Relaxed structures: amorphous Hf51Al29Zr20 oxide

A learned potential made each cell by melting and quenching, and DFT then relaxed it at 0 K.

A cell of the glass, with its volume free (Al10Hf18O65Zr7), relaxed in r2SCAN+rVV10:
100
Lattice="10.6256 0 0 0 10.6256 0 0 0 10.6256" pbc="T T T"
O 0.975 9.495 0.032
O 2.255 4.215 0.127
Zr 9.162 7.52 0.331
Al 5.179 8.505 0.343
O 3.522 9.014 0.254
O 0.345 6.569 0.386
O 8.936 9.593 0.424
Al 10.382 0.027 0.677
O 5.317 1.853 0.74
O 5.229 6.901 1.095
Hf 1.898 7.882 1.104
Hf 3.545 2.587 1.2
Al 8.31 2.618 1.22
Al 10.356 4.906 1.185
O 4.883 4.435 1.3
O 10.02 3.133 1.434
Hf 6.768 5.478 1.431
O 5.748 9.619 1.541
O 8.379 1.016 1.739
O 8.848 5.739 1.682
O 2.83 6.182 1.661
O 0.414 0.609 2.193
O 7.322 3.652 2.2
O 8.198 7.96 2.234
Hf 7.623 9.928 2.25
Al 0.47 2.357 2.551
O 0.352 7.947 2.646
O 3.719 1.165 2.779
O 2.035 3.075 2.802
O 0.35 5.175 2.844
O 2.771 8.744 2.868
Hf 4.187 6.254 3.078
Hf 4.423 9.903 3.322
O 6.292 5.75 3.397
Hf 9.446 6.77 3.531
Al 1.862 4.78 3.653
Al 10.48 0.286 3.889
O 3.691 4.413 3.907
O 8.944 10.13 3.935
O 6.401 10.173 3.869
O 4.979 7.869 4.027
O 10.498 2.055 4.194
Hf 6.91 3.775 4.218
O 2.367 6.491 4.158
Al 1.446 8.186 4.182
O 5.548 2.434 4.414
O 8.834 4.997 4.476
Hf 3.599 2.335 4.573
O 1.006 9.944 4.712
O 8.098 7.686 5.02
O 3.943 0.009 5.165
O 10.616 7.238 5.171
O 8.152 2.559 5.253
Hf 9.973 3.688 5.418
O 1.242 4.505 5.358
Zr 6.159 6.863 5.437
Hf 7.591 9.759 5.429
O 6.347 4.853 5.827
O 2.241 8.232 5.903
O 2.155 1.687 5.973
Zr 2.188 6.257 6.305
O 4.327 6.273 6.298
Hf 2.324 10.236 6.296
O 6.1 8.678 6.417
O 3.984 3.084 6.517
O 6.629 0.511 6.553
Al 7.489 2.033 6.781
Hf 9.395 7.444 6.939
O 9.076 9.473 6.889
O 9.407 3.942 7.251
Zr 4.997 4.546 7.383
O 7.557 6.702 7.388
O 8.858 1.407 7.714
O 0.479 6.473 7.66
O 6.509 3.071 7.776
Zr 5.4 9.915 7.847
O 2.774 5.001 7.936
O 3.468 9.345 7.924
O 1.611 0.495 8.05
Hf 2.701 2.397 7.959
O 4.323 0.951 8.597
O 0.992 3.229 8.564
Hf 9.656 2.901 8.948
Al 6.7 6.913 8.891
Hf 8.813 10.3 8.85
O 5.406 5.755 9.022
O 9.202 8.172 8.968
O 6.904 0.178 9.166
Hf 1.144 5.327 9.249
O 4.295 3.418 9.254
O 5.883 8.436 9.331
Zr 5.936 2.082 9.553
Hf 2.588 10.314 9.616
O 10.021 0.999 9.887
O 2.503 6.84 9.864
O 9.993 4.631 10.015
O 7.85 2.869 10.173
Zr 3.858 5.433 10.411
O 7.527 6.492 10.371
O 2.554 1.425 10.566

A cell of the glass, with its volume free (Al10Hf18O65Zr7), relaxed in r2SCAN+rVV10:
100
Lattice="10.6581 0 0 0 10.6581 0 0 0 10.6581" pbc="T T T"
Zr 2.15 2.986 0.332
O 9.128 1.627 0.371
Hf 3.432 9.508 0.366
O 9.982 9.396 0.471
O 1.52 0.265 0.801
Hf 2.306 6.367 0.788
O 0.251 6.66 1.007
O 7.809 3.568 1.113
O 6.407 6.031 1.328
O 4.441 0.185 1.609
O 7.55 10.47 1.686
O 0.523 2.574 1.806
O 2.408 4.601 1.769
Al 6.499 4.388 1.916
O 3.043 7.961 1.88
O 8.498 7.529 2.059
Hf 9.163 2.423 2.244
Al 5.973 10.214 2.339
O 2.754 2.094 2.353
O 5.219 3.303 2.379
Hf 9.063 9.488 2.41
Al 1.369 0.888 2.46
O 5.541 8.553 2.685
Al 4.433 1.725 2.821
Hf 10.078 6.553 2.952
O 10.102 0.636 3.069
O 9.877 4.217 3.174
Hf 1.372 3.879 3.298
O 4.719 6.133 3.315
Al 4.07 7.736 3.284
Hf 6.904 7.074 3.364
O 0.087 8.391 3.454
O 5.802 0.77 3.6
O 6.907 4.898 3.583
O 1.711 10.449 3.831
O 8.037 2.392 3.884
O 1.114 5.852 3.851
O 7.877 9.011 4.021
Hf 4.906 4.402 4.317
O 8.681 6.291 4.374
O 1.261 2.344 4.579
O 4.245 2.374 4.587
Al 1.492 8.727 4.607
Al 6.658 1.699 4.824
O 3.129 7.98 4.754
O 2.817 4.408 4.87
Zr 8.501 4.29 4.978
O 5.979 7.784 5.149
Hf 0.233 0.69 5.172
O 6.491 3.33 5.588
O 5.155 5.5 5.922
Hf 1.423 5.655 5.91
O 0.596 7.455 5.952
Zr 7.35 9.082 6.018
O 9.393 10.177 6.014
O 7.028 0.595 6.134
O 9.453 2.101 6.141
Zr 2.903 2.558 6.093
O 10.385 4.549 6.072
O 1.171 9.751 6.085
Hf 4.52 7.442 6.624
O 7.941 5.103 6.818
O 1.277 1.437 6.891
O 8.587 7.618 6.857
O 3.865 0.967 7.056
Al 8.507 0.778 7.153
O 2.827 6.244 7.227
Hf 10.276 8.702 7.221
O 1.819 3.965 7.34
Hf 6.145 4.438 7.399
O 4.296 3.462 7.5
O 3.269 8.737 7.467
O 5.903 8.719 7.481
Zr 10.635 3.051 7.636
Hf 2.389 10.369 7.742
O 8.192 9.894 8.083
O 5.142 6.081 8.263
Hf 8.582 6.267 8.419
O 6.648 2.687 8.482
O 9.263 1.632 8.567
O 0.499 9.967 8.629
Hf 3.276 4.912 8.653
Zr 4.845 1.545 8.794
O 9.545 4.316 8.909
O 10.241 7.363 8.893
Al 6.695 9.322 8.99
O 7.126 5.052 9.374
O 7.45 7.678 9.434
O 3.308 0.179 9.495
O 6.105 0.26 9.464
O 0.947 2.204 9.531
Zr 8.166 3.08 9.762
O 3.876 2.974 9.987
O 1.756 4.795 9.991
Hf 10.567 0.525 10.146
Hf 5.835 6.674 10.207
O 1.941 8.161 10.295
O 5.102 8.582 10.311
O 3.944 5.94 10.393
Al 0.172 8.004 10.447

A cell of the glass, with its volume free (Al10Hf18O65Zr7), relaxed in r2SCAN+rVV10:
100
Lattice="10.5376 0 0 0 10.5376 0 0 0 10.5376" pbc="T T T"
O 9.32 6.977 0.265
O 4.352 2.651 0.386
Al 5.418 8.392 0.612
Hf 8.438 8.771 0.592
Hf 2.549 9.174 0.57
O 4.057 10.528 0.735
Hf 6.14 0.959 0.838
Hf 0.447 5.924 0.782
O 1.618 2.699 0.851
Hf 7.708 5.575 0.876
Zr 10.097 2.595 1.046
O 1.483 0.221 1.226
Hf 4.56 4.531 1.379
O 4.001 7.726 1.366
O 2.352 5.233 1.469
O 6.559 9.493 1.517
O 7.674 1.88 1.688
O 9.485 4.578 1.736
Hf 3.055 1.499 1.878
O 6.495 4.508 2.187
O 7.334 6.97 2.374
O 5.125 1.296 2.531
O 9.891 1.279 2.548
O 1.871 8.679 2.498
O 9.137 9.112 2.453
O 0.517 6.601 2.624
O 3.582 3.269 2.854
Zr 2.681 6.842 2.894
Hf 0.403 10.05 2.889
O 4.434 5.611 3.204
Al 8.31 1.786 3.437
O 0.431 3.355 3.639
Hf 7.23 8.57 3.6
O 2.335 0.774 3.68
Hf 10.343 5.239 3.93
O 7.441 0.271 4
Al 5.662 0.547 3.963
Zr 6.533 5.353 4.026
O 5.343 9.389 3.965
O 7.302 3.05 4.358
O 1.935 5.432 4.352
O 8.455 5.846 4.543
Hf 3.501 4.185 4.651
O 6.087 7.216 4.78
O 10.438 9.982 4.783
O 3.259 7.48 4.85
O 9.226 1.629 5.103
O 4.892 1.47 5.237
O 0.13 6.972 5.151
Al 3.1 0.849 5.294
Al 4.723 8.422 5.314
Hf 0.395 2.557 5.444
O 5.377 4.356 5.408
O 8.22 8.728 5.394
Al 8.501 0.01 5.636
O 2.657 2.649 5.738
O 10.331 4.399 5.916
O 3.507 9.764 5.91
Hf 6.456 2.574 6.11
Hf 1.866 6.746 6.173
Hf 9.036 6.992 6.264
Al 0.453 10.046 6.404
O 1.586 0.79 6.468
O 2.903 5.042 6.597
O 7.143 0.721 6.669
O 0.989 8.551 7.007
O 5.463 8.748 6.957
O 8.27 5.405 7.223
O 9.518 10.53 7.236
Al 2.267 2.117 7.574
O 0.59 2.761 7.606
O 8.004 2.939 7.614
O 3.18 7.321 7.743
O 5.318 3.512 7.832
O 0.204 6.295 7.767
Hf 3.64 9.447 7.924
O 3.727 1.021 8.104
Hf 10.008 4.393 8.06
O 5.901 6.286 8.064
O 8.621 7.986 8.052
Zr 4.03 5.496 8.167
Hf 6.639 8.207 8.449
Zr 8.224 0.995 8.556
Zr 7 4.552 8.556
O 2.948 3.23 8.772
Zr 0.26 8.225 8.926
Al 4.588 2.324 9.067
O 2.017 9.527 9.156
O 6.262 1.706 9.468
O 4.848 8.82 9.497
O 7.377 9.928 9.606
O 8.637 4.661 9.719
O 0.686 4.523 9.818
O 9.419 1.923 9.88
O 3.641 5.162 10.077
O 9.932 9.536 10.124
Al 2.289 3.933 10.277
O 6.11 4.834 10.387
O 6.816 7.434 10.448
O 1.405 7.453 10.441

A cell of the glass, with its volume free (Al10Hf17O63Zr7), relaxed in r2SCAN+rVV10:
97
Lattice="10.469 0 0 0 10.469 0 0 0 10.469" pbc="T T T"
Hf 5.58 10.037 0.148
O 1.465 1.246 0.26
O 9.295 0.336 0.403
Hf 3.674 5.397 0.398
O 6.259 3.017 0.485
O 9.158 2.995 0.456
O 7.871 5.389 0.603
Hf 0.299 6.984 0.571
O 2.74 3.458 1.108
Zr 6.904 7.132 1.051
Hf 7.734 1.682 1.204
Hf 2.248 10.089 1.204
O 4.147 9.331 1.4
O 0.045 5.213 1.521
O 9.02 7.698 1.513
O 0.965 8.559 1.625
O 6.731 9.09 1.714
Zr 4.603 2.524 1.776
O 5.932 0.891 1.92
O 4.84 4.686 2.044
O 2.568 5.969 2.086
Hf 8.719 4.831 2.446
O 3.324 0.991 2.465
Hf 1.477 4.23 2.588
Zr 9.712 9.535 2.554
O 0.948 0.263 2.873
O 8.489 0.792 2.931
O 7.39 3.299 2.906
O 7.085 6.108 2.93
Zr 5.506 9.449 3.212
O 4.823 7.551 3.282
O 10.03 3.56 3.362
Al 2.143 1.251 3.727
O 4.699 2.819 3.796
Zr 5.659 4.693 3.932
Zr 3.065 6.818 3.868
O 1.768 2.899 4.072
O 7.184 8.577 4.136
O 9.201 5.791 4.184
O 1.457 5.464 4.298
O 2.381 8.562 4.36
O 9.94 9.098 4.416
Zr 7.722 1.895 4.49
Al 7.806 6.901 4.498
O 6.104 0.461 4.757
O 4.085 5.492 5.137
Hf 10.446 4.442 5.175
O 2.959 0.832 5.287
O 6.756 5.74 5.367
O 6.36 3.219 5.482
Hf 4.752 1.827 5.671
Hf 1.1 9.292 5.656
O 8.829 3.105 5.797
O 8.427 0.738 6.032
O 8.481 7.622 5.992
Hf 7.529 9.377 6.021
O 0.612 0.763 6.161
O 3.31 3.118 6.43
Al 1.984 1.9 6.599
O 5.882 8.632 6.703
Al 9.717 1.735 6.802
O 0.6 3.136 6.843
Hf 7.441 4.56 6.847
O 0.55 7.74 6.801
O 9.533 5.247 6.884
Hf 3.688 4.967 7.105
O 2.533 9.24 7.194
O 5.455 1.506 7.49
O 1.769 5.488 7.595
O 5.542 4.403 7.667
Hf 9.225 7.186 7.808
O 3.896 6.846 7.96
O 8.483 9.226 7.956
O 7.343 6.352 8.094
O 2.552 1.383 8.229
Al 0.475 4.451 8.188
Hf 1.949 7.629 8.359
Hf 5.707 7.66 8.384
O 9.593 1.311 8.538
Al 3.16 10.227 8.512
O 7.675 3.502 8.629
O 4.714 9.479 8.914
Hf 5.656 2.768 9.002
Al 8.555 10.461 9.216
O 3.752 3.902 9.311
O 9.849 5.418 9.287
O 0.019 7.886 9.286
O 0.943 3.25 9.418
O 2.277 9.296 9.747
O 7.052 0.84 9.808
Al 2.567 2.45 9.815
Al 8.567 4.349 9.884
O 6.852 8.484 9.889
Al 10.393 1.859 10.089
O 2.126 6.482 10.127
O 4.231 1.464 10.254
O 5.245 6.536 10.402

A cell of the glass, with its volume free (Al10Hf18O65Zr7), relaxed in r2SCAN+rVV10:
100
Lattice="10.4902 0 0 0 10.4902 0 0 0 10.4902" pbc="T T T"
O 4.385 5.5 0.007
O 5.418 2.909 0.199
Hf 6.899 9.528 0.18
O 8.595 7.557 0.363
O 8.619 0.253 0.52
O 5.866 7.684 0.566
O 1.881 0.037 0.674
Hf 3.522 3.502 0.673
O 5.01 10.463 0.727
O 10.037 5.546 0.838
Hf 0.199 3.62 1.001
O 7.09 5.476 0.987
Hf 3.277 9.094 0.977
O 1.776 7.395 1.052
O 1.871 2.66 1.569
Al 8.646 6.27 1.651
Hf 5.297 6.257 1.955
Al 5.328 1.15 2.099
O 7.206 9.523 2.15
O 6.911 1.954 2.247
O 9.984 2.284 2.409
O 3.579 4.922 2.357
O 3.923 7.774 2.387
O 4.165 2.431 2.458
Zr 8.52 0.59 2.596
Hf 1.463 0.966 2.566
Hf 2.032 6.311 2.77
O 2.876 10.06 2.831
O 10.368 10.185 2.882
O 0.774 4.749 3.079
O 9.014 6.986 3.255
O 8.374 4.306 3.433
O 5.912 4.644 3.366
O 6.389 7.257 3.384
O 5.433 0.1 3.536
Al 7.024 3.082 3.635
Al 4.34 3.763 3.669
O 1.361 7.996 3.689
Al 6.497 9.058 3.747
Hf 9.97 8.556 4.166
O 1.535 2.057 4.263
Zr 10.101 3.444 4.274
O 8.308 1.941 4.389
O 3.337 6.64 4.381
Hf 3.257 8.742 4.364
O 8.181 9.71 4.358
Zr 7.459 5.916 4.628
O 5.527 2.567 4.747
O 3.692 4.34 5.216
O 5.265 8.912 5.217
O 3.058 0.107 5.316
Hf 5.004 0.628 5.504
O 0.114 10.199 5.634
O 9.144 5.055 5.8
O 10.253 2.347 5.944
O 10.291 7.629 5.877
O 7.307 7.299 6.009
Hf 8.764 0.807 6.106
Hf 1.49 1.187 6.131
O 6.701 4.593 6.088
O 6.774 0.354 6.3
Zr 3.102 6.185 6.3
O 2.585 8.198 6.305
O 1.298 5.337 6.425
Hf 4.983 3.685 6.633
Al 10.212 6.089 6.786
O 4.306 1.873 7.031
Hf 6.621 8.848 7.057
O 8.561 9.476 7.18
O 8.199 2.228 7.48
Hf 10.479 9.027 7.488
Zr 8.106 4.206 7.636
O 4.405 7.182 7.693
O 4.83 10.002 7.702
O 2.015 10.153 7.732
O 1.715 2.366 7.768
O 3.584 4.679 7.788
Al 3.435 8.906 7.782
O 10.142 0.627 8.068
O 10.05 4.646 8.165
O 9.899 7.156 8.205
Hf 1.547 4.279 8.27
O 6.019 3.277 8.38
Hf 5.07 1.492 8.928
O 7.09 5.48 8.939
O 1.922 6.404 8.85
O 6.949 8.329 8.956
O 6.829 0.592 9.299
Al 3.677 6.596 9.257
Zr 1.425 0.798 9.356
Hf 8.719 1.484 9.37
O 0.45 9.098 9.519
O 3.422 8.444 9.572
O 3.276 1.85 9.783
O 8.216 3.329 9.939
Al 7.133 6.878 9.985
O 0.052 2.129 10.122
Al 6.618 4.108 10.105
Zr 0.287 7.201 10.054
O 1.777 4.276 10.277
